Relaxed structures from a DFT study of interstitial H near the interface of SiO2 on Si0.75Ge0.25(001) strained to Si

They can include metastable forms and reference structures, such as a clean host or a free molecule. Learned potentials proposed many of the starting structures, and made any amorphous part.

A periodic cell (Ge20H7O69Si113, charge -1), relaxed in r2SCAN:
209
Lattice="10.8886 0 0 0 10.8886 0 0.5327 0.1803 30.2467" pbc="T T T"
O 2.812 8.209 0.145
O 8.323 2.718 0.244
Si 4.401 4.121 0.639
Si 1.655 7.112 0.597
Si 3.935 9.329 0.629
Si 1.286 1.299 0.708
Si 9.146 9.109 0.742
Si 7.247 1.574 0.767
Si 9.436 3.791 0.838
Si 7.457 7.387 0.752
Si 2.808 5.422 1.84
Si 5.586 8.213 1.933
Si 2.828 0.056 1.967
Si 8.317 5.535 1.97
Si 0.095 8.213 1.968
Si 5.679 2.778 2.056
Si 8.291 10.853 2.089
Si 0.047 2.624 2.172
Si 4.209 6.784 3.239
Si 4.212 1.415 3.333
Si 1.495 4.086 3.323
Si 1.475 9.567 3.338
Si 6.999 4.157 3.399
Si 9.7 6.815 3.379
Si 6.852 9.558 3.409
Si 9.613 1.285 3.504
Si 2.887 8.183 4.631
Si 2.868 2.77 4.718
Ge 5.521 5.453 4.736
Si 8.292 8.194 4.718
Ge 5.512 0.034 4.795
Si 8.325 2.764 4.77
Ge 0.141 5.428 4.772
Ge 0.124 10.836 4.832
Ge 1.552 6.868 6.113
Ge 6.911 6.856 6.142
Si 4.153 9.511 6.14
Ge 1.51 1.405 6.162
Ge 6.937 1.427 6.176
Si 4.183 4.092 6.166
Si 9.656 4.074 6.186
Si 9.602 9.508 6.187
Si 8.24 5.416 7.487
Si 2.853 5.463 7.541
Si 0.137 8.206 7.497
Si 5.538 8.215 7.538
Si 2.847 10.882 7.533
Si 11.004 2.741 7.563
Si 5.541 2.759 7.551
Si 8.28 10.895 7.554
H 10.858 5.551 7.793
Si 9.868 6.574 8.681
Si 4.196 1.373 8.878
Si 9.642 1.37 8.919
Si 1.489 4.096 8.892
Si 6.93 4.089 8.906
Si 4.205 6.831 8.91
Si 1.476 9.531 8.892
Si 6.951 9.506 8.918
Si 8.401 8.067 10.107
Si 2.885 2.743 10.25
Si 8.303 2.755 10.293
Ge 5.573 5.449 10.307
Si 2.844 8.197 10.277
Ge 5.539 10.895 10.263
Ge 10.988 10.858 10.311
Ge 11.03 5.375 10.367
Si 9.571 9.435 11.61
Ge 1.541 1.377 11.675
Ge 6.896 1.412 11.699
Si 9.65 4.047 11.75
Si 4.218 4.062 11.692
Ge 1.529 6.798 11.715
Ge 7.02 6.859 11.658
Si 4.169 9.562 11.68
Si 10.93 8.117 13.009
Si 5.572 8.226 12.98
Si 8.235 10.809 12.97
Si 11.043 2.699 13.068
Si 2.929 5.427 13.085
Si 8.322 5.439 13.1
Si 2.859 10.903 13.132
Si 5.54 2.781 13.159
Si 9.609 1.264 14.256
Si 1.42 9.431 14.319
Si 1.557 4.055 14.416
Si 4.288 6.885 14.373
Si 6.881 9.527 14.418
Si 6.977 4.133 14.506
Si 9.647 6.801 14.497
Si 4.185 1.42 14.559
Si 10.902 10.742 15.6
Si 8.38 2.645 15.698
Si 2.812 8.153 15.695
Ge 11.089 5.414 15.821
Si 8.274 8.224 15.801
Ge 5.773 5.736 15.853
Ge 5.584 10.917 15.9
Si 3.029 2.974 15.95
O 1.073 0.885 16.313
Si 10.076 3.618 16.984
Si 7.301 1.163 17.15
Si 4.205 4.606 17.089
Si 1.816 6.577 17.123
Si 3.961 9.61 17.089
Si 9.416 9.756 17.103
Si 0.812 2.011 17.446
O 2.322 2.623 17.457
Ge 6.943 7.183 17.5
O 3.023 5.606 17.665
O 8.369 10.907 17.665
H 3.035 10.529 17.808
H 9.648 3.975 18.35
O 5.01 3.984 18.367
O 1.107 7.226 18.443
O 9.98 8.969 18.437
O 6.802 2.014 18.457
Si 5.344 8.567 18.607
O 11.208 1.218 18.774
Si 6.319 3.412 19.11
O 7.546 4.481 19.16
O 9.597 6.415 19.204
Si 10.632 7.675 19.172
Si 8.01 6.037 19.377
O 5.938 9.859 19.463
O 4.757 7.542 19.764
Si 10.918 1.246 20.355
O 5.851 3.119 20.617
O 9.327 1.189 20.72
O 11.042 8.14 20.671
O 0.664 2.614 20.909
O 4.643 0.802 21.019
O 7.745 6.342 20.97
Si 5.636 10.42 20.954
O 0.696 10.787 20.981
O 3.257 2.987 21.24
Si 4.562 7.683 21.368
Si 4.715 2.358 21.466
O 1.586 4.981 21.633
Si 10.927 9.446 21.615
O 7.032 10.909 21.583
O 3.036 7.283 21.726
Si 8.59 0.265 21.841
Si 1.781 3.361 21.794
O 4.928 9.212 21.784
O 9.346 9.721 21.867
O 5.517 6.686 22.201
Si 7.015 6.126 22.404
Si 2.328 6.087 22.551
O 6.989 4.567 22.87
O 5.205 2.542 23.002
O 0.777 9.175 23.019
O 8.742 0.98 23.275
O 1.528 2.841 23.301
O 3.473 5.26 23.344
O 7.703 6.984 23.597
O 1.339 6.702 23.664
Si 6.204 3.516 23.832
H 1.98 3.257 24.042
Si 0.661 8.07 24.189
O 10.017 7.75 24.495
Si 8.093 1.221 24.727
O 7.208 2.576 24.678
O 5.339 4.379 24.896
Si 3.919 5.137 24.882
Si 8.575 7.229 24.937
O 7.189 10.813 25.141
O 2.743 4.229 25.542
O 1.36 8.621 25.518
O 4.044 6.595 25.552
O 9.324 1.449 25.748
O 8.708 5.821 25.742
O 7.952 8.379 25.904
O 5.436 8.847 25.946
H 2.828 10.606 26.071
Si 6.881 9.573 26.152
O 0.755 2.712 26.386
Si 4.543 7.679 26.652
Si 2.143 9.452 26.663
Si 2.032 3.588 26.847
Si 10.155 2.252 26.873
O 9.349 3.624 27.208
Si 8.966 5.203 27.219
O 3.248 8.418 27.287
O 3.119 2.635 27.562
O 5.288 4.172 27.645
O 6.926 10.204 27.647
O 1.63 4.804 27.82
O 5.404 6.851 27.754
O 1.091 9.985 27.771
O 10.186 6.049 27.899
O 5.37 1.465 27.958
O 10.349 1.209 28.101
O 7.602 5.377 28.059
Si 4.569 2.838 28.247
Si 6.019 5.462 28.333
Si 6.15 0.254 28.72
Si 0.574 5.558 28.785
Si 11.023 10.788 28.803
O 9.917 9.763 29.404
O 1.371 6.765 29.5
O 5.096 10.214 29.525
H 7.707 7.337 29.562
O 7.217 0.962 29.694
O 4.419 3.134 29.83
O 10.893 4.483 29.835
O 5.758 5.38 29.933
H 2.334 2.424 29.96
O 0.967 0.363 30.098

A periodic cell (Ge20H7O69Si113, charge -1), relaxed in r2SCAN:
209
Lattice="10.8886 0 0 0 10.8886 0 0.5327 0.1803 30.2467" pbc="T T T"
O 2.813 8.216 0.114
O 8.33 2.725 0.225
Si 4.401 4.119 0.642
Si 1.657 7.125 0.582
Si 3.933 9.331 0.622
Si 1.29 1.29 0.724
Si 9.14 9.105 0.73
Si 7.252 1.585 0.753
Si 9.441 3.786 0.841
Si 7.457 7.382 0.762
Si 2.789 5.422 1.815
Si 5.576 8.216 1.922
Si 2.83 0.041 1.976
Si 8.317 5.522 1.968
Si 0.096 8.22 1.959
Si 5.688 2.786 2.054
Si 8.283 10.843 2.062
Si 10.923 2.604 2.179
Si 4.167 6.8 3.215
Si 4.216 1.421 3.322
Si 1.497 4.075 3.301
Si 1.469 9.562 3.346
Si 7.002 4.162 3.407
Si 9.699 6.818 3.36
Si 6.849 9.56 3.387
Si 9.592 1.254 3.501
Si 2.869 8.18 4.634
Si 8.296 2.736 4.747
Si 2.874 2.779 4.695
Ge 0.139 5.42 4.741
Ge 5.493 5.461 4.7
Si 8.306 8.209 4.671
Ge 0.117 10.828 4.834
Ge 5.505 10.908 4.777
Ge 1.527 1.412 6.145
Si 9.684 4 6.109
Si 4.196 4.081 6.148
Ge 1.554 6.829 6.122
Ge 6.902 6.883 6.078
Si 4.152 9.499 6.135
Ge 6.94 1.398 6.173
Si 9.605 9.476 6.18
Si 8.001 5.133 7.191
Si 5.523 2.728 7.53
Si 2.881 5.441 7.53
Si 0.163 8.199 7.495
Si 5.54 8.209 7.525
Si 2.845 10.876 7.515
Si 8.299 10.875 7.539
Si 11.02 2.738 7.552
H 8.943 6.056 8.216
Si 4.183 1.363 8.865
Si 9.639 1.379 8.903
Si 6.899 4.02 8.9
Si 1.529 4.073 8.885
Si 4.208 6.839 8.897
Si 1.499 9.532 8.883
Si 6.926 9.536 8.891
Si 9.863 7.004 9.094
Si 2.893 2.741 10.26
Si 8.311 2.756 10.282
Ge 0.181 5.396 10.324
Ge 5.578 5.44 10.273
Si 2.865 8.208 10.265
Si 8.293 8.223 10.277
Ge 5.535 10.907 10.267
Ge 10.997 10.87 10.285
Ge 1.545 1.376 11.674
Ge 6.91 1.424 11.704
Si 4.238 4.064 11.687
Si 9.663 4.065 11.706
Ge 1.569 6.804 11.71
Ge 6.988 6.822 11.698
Si 9.617 9.506 11.681
Si 4.18 9.563 11.683
Si 11.052 2.723 13.043
Si 10.951 8.108 13.009
Si 5.566 8.234 12.996
Si 8.239 10.844 13.007
Si 2.953 5.418 13.09
Si 8.348 5.427 13.101
Si 2.87 10.901 13.129
Si 5.549 2.785 13.158
Si 9.623 1.305 14.266
Si 1.432 9.433 14.319
Si 1.572 4.053 14.411
Si 4.293 6.883 14.387
Si 6.893 9.526 14.428
Si 6.99 4.131 14.508
Si 9.661 6.804 14.498
Si 4.195 1.423 14.553
Si 10.906 10.752 15.589
Si 8.39 2.659 15.716
Si 2.819 8.158 15.702
Ge 11.105 5.412 15.814
Si 8.281 8.218 15.803
Si 3.036 2.97 15.946
Ge 5.786 5.736 15.853
Ge 5.591 10.921 15.899
O 1.086 0.876 16.318
Si 10.095 3.623 16.991
Si 4.217 4.601 17.084
Si 1.826 6.575 17.121
Si 3.972 9.615 17.092
Si 9.425 9.755 17.094
Si 7.309 1.162 17.153
Si 0.825 2.006 17.448
O 2.334 2.619 17.455
Ge 6.952 7.178 17.505
O 3.037 5.604 17.658
O 8.377 10.903 17.659
H 3.046 10.534 17.812
O 5.022 3.98 18.362
H 9.68 3.996 18.356
O 1.115 7.217 18.443
O 9.999 8.969 18.424
O 6.811 2.009 18.462
Si 5.351 8.565 18.607
O 11.218 1.217 18.776
Si 6.328 3.409 19.113
O 7.557 4.476 19.163
O 9.602 6.419 19.202
Si 10.641 7.675 19.169
Si 8.017 6.033 19.383
O 5.946 9.855 19.463
O 4.755 7.541 19.76
Si 10.925 1.245 20.358
O 5.853 3.118 20.617
O 9.333 1.184 20.717
O 11.049 8.143 20.666
O 0.667 2.613 20.91
O 4.65 0.798 21.019
O 7.756 6.338 20.976
Si 5.643 10.416 20.956
O 0.704 10.787 20.983
O 3.26 2.98 21.24
Si 4.564 7.678 21.365
Si 4.719 2.354 21.467
O 1.593 4.978 21.629
Si 10.935 9.445 21.616
O 7.039 10.904 21.583
O 3.038 7.281 21.726
Si 8.597 0.263 21.842
Si 1.785 3.359 21.796
O 4.935 9.206 21.783
O 9.354 9.72 21.868
O 5.519 6.675 22.19
Si 7.018 6.122 22.406
Si 2.331 6.084 22.552
O 6.994 4.562 22.867
O 5.208 2.54 23.003
O 0.785 9.169 23.018
O 8.747 0.982 23.274
O 1.53 2.841 23.302
O 3.474 5.257 23.346
O 7.691 6.982 23.604
O 1.335 6.696 23.66
Si 6.207 3.514 23.832
H 1.981 3.253 24.047
Si 0.658 8.064 24.186
O 10.01 7.748 24.478
Si 8.097 1.22 24.727
O 7.212 2.575 24.678
O 5.344 4.38 24.894
Si 3.922 5.135 24.885
Si 8.572 7.229 24.939
O 7.194 10.812 25.137
O 2.75 4.224 25.547
O 1.35 8.609 25.52
O 4.045 6.595 25.551
O 9.328 1.449 25.747
O 8.71 5.823 25.744
O 7.957 8.382 25.907
O 5.44 8.846 25.936
H 2.822 10.6 26.037
Si 6.883 9.575 26.151
O 0.752 2.719 26.382
Si 4.544 7.683 26.647
Si 2.142 9.454 26.65
Si 10.154 2.255 26.874
Si 2.026 3.595 26.852
O 9.345 3.624 27.21
Si 8.958 5.202 27.224
O 3.251 8.427 27.276
O 3.102 2.642 27.582
O 5.266 4.183 27.643
O 6.918 10.209 27.644
O 1.617 4.819 27.811
O 5.402 6.858 27.753
O 1.098 9.999 27.757
O 5.363 1.471 27.94
O 10.17 6.049 27.913
O 10.352 1.214 28.101
O 7.588 5.37 28.053
Si 4.562 2.841 28.247
Si 6.007 5.466 28.333
Si 6.143 0.266 28.713
Si 0.567 5.567 28.789
Si 11.031 10.792 28.797
O 9.93 9.76 29.393
O 1.362 6.785 29.489
O 5.087 10.234 29.523
H 7.704 7.319 29.574
O 7.21 0.984 29.679
O 4.435 3.123 29.834
O 10.909 4.493 29.851
O 5.747 5.385 29.932
H 2.354 2.432 30
O 0.981 0.367 30.088

A periodic cell (Ge20H7O69Si113, net moment 1 μB), relaxed in r2SCAN:
209
Lattice="10.8886 0 0 0 10.8886 0 0.5327 0.1803 30.2467" pbc="T T T"
O 2.808 8.195 0.13
O 8.326 2.706 0.23
Si 4.394 4.104 0.622
Si 1.648 7.101 0.569
Si 3.931 9.315 0.611
Si 1.279 1.269 0.702
Si 7.245 1.563 0.739
Si 7.446 7.359 0.738
Si 9.135 9.082 0.712
Si 9.442 3.772 0.823
Si 2.786 5.403 1.806
Si 0.091 8.201 1.948
Si 5.574 8.193 1.916
Si 2.825 0.031 1.962
Si 5.68 2.765 2.039
Si 8.314 5.511 1.954
Si 8.282 10.824 2.049
Si 0.04 2.595 2.165
Si 4.165 6.772 3.208
Si 4.213 1.4 3.314
Si 1.493 4.065 3.299
Si 1.464 9.549 3.333
Si 6.993 4.144 3.388
Si 9.696 6.8 3.353
Si 6.848 9.542 3.38
Si 9.599 1.235 3.475
Si 2.866 8.166 4.634
Si 8.303 2.713 4.732
Si 2.871 2.761 4.696
Ge 0.14 5.414 4.74
Ge 5.49 5.444 4.69
Si 8.303 8.19 4.684
Ge 0.117 10.816 4.826
Ge 5.51 10.9 4.771
Ge 1.517 1.396 6.14
Si 9.679 3.992 6.098
Si 4.191 4.073 6.143
Ge 1.543 6.825 6.12
Ge 6.887 6.859 6.068
Si 4.155 9.494 6.128
Ge 6.933 1.395 6.164
Si 9.606 9.473 6.183
Si 7.995 5.12 7.184
Si 5.526 2.724 7.535
Si 2.88 5.447 7.531
Si 0.167 8.199 7.512
Si 5.55 8.2 7.525
Si 2.85 10.876 7.516
Si 8.301 10.885 7.539
Si 0.134 2.734 7.554
H 8.944 6.067 8.209
Si 4.178 1.366 8.87
Si 9.646 1.376 8.911
Si 6.898 4.025 8.906
Si 1.525 4.08 8.889
Si 4.213 6.836 8.904
Si 1.504 9.539 8.891
Si 6.93 9.54 8.891
Si 9.862 6.999 9.1
Si 2.895 2.749 10.269
Si 8.318 2.758 10.292
Ge 0.189 5.408 10.336
Ge 5.588 5.453 10.287
Si 2.872 8.213 10.278
Si 8.304 8.232 10.287
Ge 5.54 10.917 10.27
Ge 11.01 10.881 10.299
Ge 1.548 1.389 11.687
Ge 6.908 1.43 11.707
Si 4.238 4.08 11.697
Si 9.667 4.077 11.714
Ge 1.57 6.814 11.719
Ge 6.994 6.836 11.707
Si 9.62 9.524 11.691
Si 4.187 9.577 11.69
Si 10.958 8.121 13.023
Si 5.576 8.248 13.008
Si 8.241 10.863 13.021
Si 11.056 2.736 13.06
Si 2.955 5.443 13.102
Si 8.353 5.444 13.111
Si 2.876 10.918 13.139
Si 5.556 2.797 13.167
Si 9.623 1.321 14.28
Si 1.439 9.449 14.329
Si 1.576 4.071 14.423
Si 4.3 6.902 14.399
Si 6.898 9.543 14.441
Si 6.994 4.148 14.519
Si 9.666 6.816 14.512
Si 4.202 1.435 14.567
Si 10.915 10.77 15.6
Si 8.394 2.678 15.731
Si 2.825 8.176 15.714
Ge 11.111 5.427 15.829
Si 8.29 8.234 15.816
Ge 5.795 5.755 15.863
Ge 5.596 10.934 15.914
Si 3.043 2.985 15.959
O 1.094 0.907 16.307
Si 10.1 3.639 17.007
Si 4.226 4.616 17.095
Si 1.834 6.591 17.134
Si 3.975 9.631 17.106
Si 9.436 9.771 17.108
Si 7.315 1.176 17.166
Si 0.83 2.019 17.458
O 2.339 2.635 17.462
Ge 6.96 7.194 17.515
O 3.045 5.62 17.662
O 8.385 10.918 17.664
H 3.046 10.553 17.816
O 5.032 3.992 18.364
H 9.687 4.011 18.372
O 10.01 8.981 18.43
O 6.814 2.019 18.471
O 1.122 7.231 18.451
Si 5.357 8.58 18.619
O 11.215 1.21 18.768
Si 6.334 3.421 19.123
O 7.564 4.487 19.158
O 9.608 6.432 19.205
Si 10.649 7.688 19.182
Si 8.027 6.04 19.391
O 5.953 9.871 19.464
O 4.766 7.55 19.763
Si 10.928 1.254 20.355
O 5.857 3.131 20.624
O 9.337 1.199 20.717
O 11.058 8.156 20.675
O 0.674 2.632 20.878
O 4.649 0.81 21.013
O 7.757 6.342 20.978
Si 5.646 10.431 20.96
O 0.708 10.8 20.987
O 3.262 2.996 21.229
Si 4.57 7.689 21.371
Si 4.716 2.365 21.467
O 1.594 4.995 21.613
Si 10.938 9.46 21.624
O 7.041 10.926 21.583
O 3.044 7.294 21.724
Si 8.6 0.276 21.841
Si 1.784 3.375 21.778
O 4.943 9.218 21.783
O 9.354 9.732 21.861
O 5.523 6.684 22.194
Si 7.019 6.123 22.41
Si 2.332 6.094 22.544
O 6.993 4.564 22.871
O 5.201 2.546 23.004
O 0.78 9.185 23.029
O 8.751 0.988 23.276
O 1.516 2.85 23.279
O 3.472 5.261 23.337
O 7.7 6.984 23.601
O 1.338 6.705 23.653
Si 6.204 3.515 23.834
H 1.971 3.253 24.027
Si 0.661 8.069 24.189
O 10.017 7.745 24.491
Si 8.087 1.215 24.725
O 7.203 2.57 24.68
O 5.34 4.384 24.894
Si 3.914 5.13 24.877
Si 8.578 7.225 24.939
O 7.184 10.802 25.126
O 2.744 4.208 25.53
O 1.358 8.609 25.523
O 4.024 6.585 25.557
O 8.709 5.814 25.74
O 9.309 1.432 25.759
O 7.956 8.373 25.908
O 5.436 8.83 25.927
Si 6.878 9.562 26.136
H 2.823 10.606 26.055
O 0.744 2.7 26.371
Si 4.537 7.673 26.643
Si 2.146 9.452 26.655
Si 2.018 3.579 26.831
Si 10.147 2.241 26.87
O 9.346 3.614 27.213
Si 8.952 5.19 27.216
O 3.255 8.426 27.286
O 3.092 2.629 27.57
O 5.259 4.167 27.64
O 6.912 10.196 27.633
O 1.609 4.803 27.792
O 5.395 6.847 27.752
O 1.101 9.985 27.77
O 5.35 1.456 27.94
O 10.157 6.04 27.918
O 7.582 5.355 28.049
O 10.351 1.205 28.107
Si 4.549 2.827 28.235
Si 6.001 5.453 28.319
Si 6.137 0.249 28.698
Si 0.563 5.549 28.77
Si 11.019 10.775 28.793
O 9.912 9.739 29.381
O 1.359 6.763 29.48
O 5.088 10.213 29.519
H 7.694 7.299 29.552
O 7.204 0.962 29.672
O 4.415 3.11 29.826
O 10.915 4.472 29.841
O 5.745 5.369 29.925
H 2.337 2.387 29.955
O 0.943 0.335 30.112

A periodic cell (Ge20H7O69Si113, charge +1), relaxed in r2SCAN:
209
Lattice="10.8886 0 0 0 10.8886 0 0.5327 0.1803 30.2467" pbc="T T T"
O 2.825 8.208 0.143
O 8.337 2.717 0.239
Si 4.413 4.119 0.614
Si 1.667 7.11 0.571
Si 3.946 9.332 0.603
Si 1.289 1.296 0.687
Si 7.258 1.572 0.743
Si 7.473 7.386 0.727
Si 9.158 9.112 0.722
Si 9.45 3.789 0.82
Si 2.821 5.421 1.82
Si 2.839 0.058 1.945
Si 8.324 5.532 1.948
Si 0.109 8.213 1.944
Si 5.603 8.214 1.902
Si 5.693 2.778 2.037
Si 8.305 10.856 2.074
Si 0.059 2.622 2.162
Si 4.237 6.78 3.209
Si 4.223 1.417 3.307
Si 1.51 4.086 3.301
Si 9.709 6.815 3.347
Si 1.486 9.566 3.312
Si 7.008 4.157 3.382
Si 6.859 9.56 3.382
Si 9.622 1.289 3.496
Si 2.928 8.198 4.587
Si 2.882 2.774 4.692
Ge 0.139 5.425 4.739
Ge 5.534 5.45 4.724
Si 8.294 8.18 4.678
Ge 5.523 0.036 4.766
Si 8.322 2.765 4.764
Ge 0.146 10.837 4.816
Ge 1.612 6.837 6.04
Ge 1.528 1.415 6.138
Si 4.186 4.091 6.148
Ge 6.933 6.854 6.125
Si 4.172 9.516 6.119
Si 9.566 9.517 6.145
Ge 6.935 1.424 6.163
Si 9.679 4.061 6.167
Si 0.334 8.386 7.307
Si 5.542 2.762 7.537
Si 8.252 5.388 7.479
Si 2.867 5.462 7.54
Si 5.54 8.201 7.519
Si 2.879 10.911 7.509
Si 11.016 2.727 7.555
Si 8.284 10.905 7.553
H 10.606 7.264 8.259
Si 4.194 1.399 8.878
Si 9.637 1.379 8.919
Si 1.504 4.076 8.888
Si 6.928 4.068 8.913
Si 4.208 6.836 8.906
Si 6.9 9.547 8.886
Si 1.535 9.584 8.911
Si 9.432 6.579 9.091
Si 2.876 2.749 10.274
Si 8.29 2.736 10.305
Ge 5.561 5.44 10.298
Si 2.853 8.193 10.278
Si 8.251 8.201 10.267
Ge 5.515 10.912 10.279
Ge 10.988 10.875 10.305
Ge 11.005 5.333 10.355
Ge 1.534 1.377 11.693
Ge 6.88 1.411 11.717
Si 4.21 4.07 11.706
Ge 1.504 6.802 11.689
Ge 6.955 6.819 11.729
Si 9.607 9.478 11.667
Si 4.158 9.564 11.694
Si 9.632 4.014 11.766
Si 10.93 8.101 13.032
Si 5.541 8.235 13.021
Si 8.215 10.821 12.999
Si 11.036 2.69 13.093
Si 2.902 5.431 13.082
Si 8.326 5.424 13.127
Si 2.854 10.902 13.147
Si 5.529 2.783 13.175
Si 9.594 1.268 14.282
Si 1.417 9.429 14.332
Si 1.548 4.056 14.428
Si 4.259 6.879 14.393
Si 6.875 9.524 14.445
Si 6.963 4.13 14.53
Si 9.64 6.796 14.523
Si 4.179 1.417 14.574
Si 10.893 10.739 15.614
Si 8.368 2.647 15.722
Si 2.8 8.156 15.717
Ge 11.084 5.407 15.839
Si 8.267 8.22 15.822
Ge 5.763 5.741 15.866
Ge 5.574 10.916 15.919
Si 3.024 2.973 15.961
O 1.069 0.898 16.292
Si 10.072 3.61 17.003
Si 4.202 4.601 17.106
Si 1.807 6.576 17.143
Si 3.95 9.613 17.107
Si 9.415 9.752 17.125
Si 7.291 1.159 17.173
Si 0.809 1.998 17.457
O 2.316 2.62 17.455
Ge 6.936 7.182 17.518
O 3.018 5.604 17.664
O 8.362 10.902 17.664
H 3.015 10.543 17.798
O 5.012 3.977 18.368
H 9.64 3.98 18.361
O 9.979 8.962 18.444
O 6.793 2.01 18.468
O 1.1 7.225 18.452
Si 5.335 8.572 18.627
O 11.201 1.187 18.763
Si 6.316 3.409 19.13
O 7.544 4.477 19.15
O 9.592 6.412 19.196
Si 10.628 7.672 19.196
Si 8.012 6.025 19.394
O 5.93 9.868 19.459
O 4.753 7.537 19.764
Si 10.924 1.236 20.356
O 5.849 3.123 20.63
O 9.334 1.181 20.714
O 11.038 8.137 20.685
O 0.676 2.614 20.87
O 4.648 0.803 21.024
O 7.744 6.337 20.974
Si 5.638 10.421 20.965
O 0.706 10.78 20.979
O 3.259 2.987 21.24
Si 4.558 7.677 21.376
Si 4.712 2.357 21.482
O 1.584 4.98 21.621
Si 10.937 9.447 21.633
O 7.041 10.902 21.576
O 3.031 7.28 21.722
Si 8.597 0.266 21.847
Si 1.777 3.36 21.782
O 4.932 9.206 21.781
O 9.357 9.726 21.884
O 5.515 6.675 22.195
Si 7.012 6.118 22.413
Si 2.325 6.081 22.548
O 6.994 4.558 22.868
O 5.204 2.54 23.015
O 0.796 9.174 23.029
O 8.74 0.997 23.272
O 1.503 2.833 23.281
O 3.473 5.254 23.337
O 7.694 6.98 23.601
O 1.339 6.694 23.664
Si 6.208 3.515 23.84
H 1.962 3.233 24.027
Si 0.664 8.062 24.191
O 10.014 7.749 24.479
Si 8.093 1.223 24.726
O 7.208 2.577 24.693
O 5.348 4.391 24.897
Si 3.921 5.136 24.875
Si 8.579 7.227 24.933
O 7.193 10.81 25.133
O 2.755 4.215 25.536
O 1.348 8.601 25.534
O 4.036 6.592 25.554
O 8.717 5.819 25.741
O 9.321 1.442 25.756
O 7.959 8.373 25.906
O 5.44 8.845 25.935
H 2.82 10.601 26.047
Si 6.888 9.567 26.136
O 0.759 2.704 26.379
Si 4.544 7.681 26.64
Si 2.147 9.448 26.653
Si 2.036 3.581 26.833
Si 10.158 2.251 26.866
O 9.359 3.623 27.219
Si 8.967 5.2 27.214
O 3.258 8.427 27.288
O 3.114 2.631 27.573
O 5.282 4.177 27.646
O 6.933 10.197 27.638
O 1.631 4.8 27.807
O 5.405 6.858 27.753
O 1.112 9.988 27.78
O 10.178 6.048 27.918
O 5.383 1.471 27.951
O 10.358 1.218 28.108
O 7.604 5.374 28.061
Si 4.57 2.837 28.234
Si 6.02 5.468 28.316
Si 6.161 0.254 28.695
Si 0.581 5.554 28.767
Si 11.032 10.792 28.788
O 9.923 9.764 29.396
O 1.381 6.762 29.491
H 7.728 7.328 29.54
O 5.103 10.225 29.516
O 7.225 0.95 29.691
O 4.431 3.122 29.829
O 10.928 4.487 29.849
H 2.336 2.426 29.945
O 5.762 5.387 29.927
O 0.955 0.355 30.113
